Trigonal KNa2Ag3SbP from first principles

This crystal was derived from KNa2Au3As2 (R-3m; itself a constructed crystal) by replacing 50% of the As by Sb in an ordered pattern, then replacing As by P, then replacing Au by Ag.

Our DFT code relaxed the cell in r2SCAN, with our DFT code's soft PAW datasets, plane waves to 500 eV, Gaussian smearing of 0.1 eV. A copy was also relaxed with the hybrid HSE06 (our DFT code) and PBEsol (our DFT code).

Computing times, on virtual CPUs of a shared AMD EPYC server
Method | k-points | One run
r2SCAN (our DFT code) | 8×8×8 | 2.6 min on 1 CPU
PBEsol (our DFT code) | 8×8×8 | 88 s on 1 CPU
r2SCAN+D4 (VASP) | 8×8×8 | not given
HSE06 (our DFT code) | 8×8×8 | 69 s on 16 CPUs
HISS (our DFT code) | 3×3×3 | 71 s on 1 CPU
One run is the wall time to compute the 8-atom cell from scratch, at fixed geometry with those k-points, plus any analysis of its bands, orbitals and charges, which differs between methods. Semilocal runs correct the energies, forces and stresses of HISS (our DFT code) for a coarse k-mesh, and a single run's time leaves them out.

Spin-orbit coupling is left out of the properties listed below, though the crystal holds Sb. The formation energy's elemental references include orthorhombic P.

The crystal is trigonal (R3m). Its primitive cell in JSON:
{"lattice_angstrom": [[-5.7426, 0.0, 0.0], [2.8713, -4.9732, 0.0], [2.8713, 1.6577, 7.0517]], "species": ["Na", "Na", "K", "Sb", "P", "Ag", "Ag", "Ag"], "fractional": [[0.8288, 0.4144, 0.2432], [0.1929, 0.5964, 0.7893], [0.0095, 0.0048, 0.0143], [0.5245, 0.2623, 0.7868], [0.4813, 0.7406, 0.2219], [0.4884, 0.4953, 0.4815], [0.9862, 0.9931, 0.4815], [0.4884, 0.9931, 0.4815]]}

Property | Method and value
Band gap (eV) | r2SCAN gives 0.73, HSE06 gives 1.02, PBEsol gives 0.35
Formation energy (eV/atom) | r2SCAN gives −0.373, HSE06 gives −0.346, PBEsol gives −0.284
Volume per atom (Å³) | r2SCAN gives 25.17, HSE06 gives 25.82, PBEsol gives 24.42
Bulk modulus (GPa) | PBEsol gives 31
Harmonic-mean electron mass (m_e) | r2SCAN gives 0.259, HSE06 gives 0.259

In r2SCAN the gap is indirect.

At 0 K, r2SCAN finds no imaginary vibration at the zone centre.